Crystal record: Ti6C5S (C2/m)

Ti6C5S was derived from Ti6C5O (C2/m; itself a constructed crystal) by replacing O by S.

The geometry is from r2SCAN (VASP, 520 eV cutoff) under symmetry constraints. Values from PBEsol (VASP) and the machine-learned potential SevenNet-0 follow a separate relaxation.

Computing times, on virtual CPUs of a shared Intel Xeon server
Method | k-points | One run
r2SCAN (VASP) | 7×7×7 | not given
r2SCAN (GPAW) | 7×7×7 | 16 min on 8 CPUs
PBEsol (VASP) | 7×7×7 | not given
mBEEF (VASP) | 7×7×7 | not given
SevenNet-0 | n/a | under 1 s on 1 CPU
One run is the wall time to compute the 12-atom cell from scratch, at fixed geometry with those k-points, plus any analysis of its bands, orbitals and charges, which differs between methods.

The formation energy's elemental references include diamond-cubic C and the S8 molecule. The density of states is a broadened average over interpolated bands, and can be 20% or more from the value at the Fermi level itself.

data_Ti6C5S
_symmetry_space_group_name_H-M 'C2/m'
_symmetry_Int_Tables_number 12
_cell_length_a 5.457
_cell_length_b 9.435
_cell_length_c 5.436
_cell_angle_alpha 90
_cell_angle_beta 109.72
_cell_angle_gamma 90
loop_
_atom_site_label
_atom_site_fract_x
_atom_site_fract_y
_atom_site_fract_z
C1 0 0 0
C2 0 0.3357 0
C3 0 0.1674 0.5
S1 0 0.5 0.5
Ti1 0.2322 0 0.7663
Ti2 0.2332 0.1795 0.2402

At 0 K, SevenNet-0 finds no imaginary vibration at the zone centre.

Property | r2SCAN | PBEsol | SevenNet-0
Formation energy (eV/atom) | −1.085 | −0.972 | −1.043
Volume per atom (Å³) | 10.98 | 10.67 | 10.86
Bulk modulus (GPa) | n/a | n/a | 238
Density of states within 0.4 eV of E_F (states/eV per atom) | 0.29 | 0.30 | n/a

It has no band gap in r2SCAN, and the states at the Fermi level are mainly Ti d.